Relaxed crystal structures

SrPtBi (P-6m2), relaxed in r2SCAN+rVV10:
{"group": "P-6m2", "cell": {"a": 4.695, "c": 4.325}, "sites": [["Sr", "1a", 0, 0, 0], ["Pt", "1d", "1/3", "2/3", 0.5], ["Bi", "1f", "2/3", "1/3", 0.5]]}

ThPtAu (P-6m2), relaxed in r2SCAN+rVV10:
{"group": "P-6m2", "cell": {"a": 4.655, "c": 3.508}, "sites": [["Th", "1a", 0, 0, 0], ["Pt", "1d", "1/3", "2/3", 0.5], ["Au", "1f", "2/3", "1/3", 0.5]]}

ThPtHg (P-6m2), relaxed in r2SCAN+rVV10:
{"group": "P-6m2", "cell": {"a": 4.739, "c": 3.491}, "sites": [["Th", "1a", 0, 0, 0], ["Pt", "1d", "1/3", "2/3", 0.5], ["Hg", "1f", "2/3", "1/3", 0.5]]}

KPtBi (P-6m2), relaxed in r2SCAN+rVV10:
{"group": "P-6m2", "cell": {"a": 4.588, "c": 5.082}, "sites": [["K", "1a", 0, 0, 0], ["Pt", "1d", "1/3", "2/3", 0.5], ["Bi", "1f", "2/3", "1/3", 0.5]]}

LiPtH (P-6m2), relaxed in r2SCAN+rVV10:
{"group": "P-6m2", "cell": {"a": 3.064, "c": 4.054}, "sites": [["Li", "1a", 0, 0, 0], ["Pt", "1d", "1/3", "2/3", 0.5], ["H", "1f", "2/3", "1/3", 0.5]]}

BaPtBi (P-6m2), relaxed in r2SCAN+rVV10:
{"group": "P-6m2", "cell": {"a": 4.713, "c": 4.791}, "sites": [["Ba", "1a", 0, 0, 0], ["Pt", "1d", "1/3", "2/3", 0.5], ["Bi", "1f", "2/3", "1/3", 0.5]]}

RaPtBi (P-6m2), relaxed in r2SCAN+rVV10:
{"group": "P-6m2", "cell": {"a": 4.74, "c": 5.001}, "sites": [["Ra", "1a", 0, 0, 0], ["Pt", "1d", "1/3", "2/3", 0.5], ["Bi", "1f", "2/3", "1/3", 0.5]]}

PdPtH (P-6m2), relaxed in r2SCAN+rVV10:
{"group": "P-6m2", "cell": {"a": 2.881, "c": 4.685}, "sites": [["Pt", "1a", 0, 0, 0], ["Pd", "1d", "1/3", "2/3", 0.5], ["H", "1f", "2/3", "1/3", 0.5]]}

AcPtPb (P-6m2), relaxed in r2SCAN+rVV10:
{"group": "P-6m2", "cell": {"a": 4.838, "c": 4.057}, "sites": [["Ac", "1a", 0, 0, 0], ["Pt", "1d", "1/3", "2/3", 0.5], ["Pb", "1f", "2/3", "1/3", 0.5]]}

MgPtH (P-6m2), relaxed in r2SCAN+rVV10:
{"group": "P-6m2", "cell": {"a": 3.248, "c": 4.053}, "sites": [["Mg", "1a", 0, 0, 0], ["Pt", "1d", "1/3", "2/3", 0.5], ["H", "1f", "2/3", "1/3", 0.5]]}
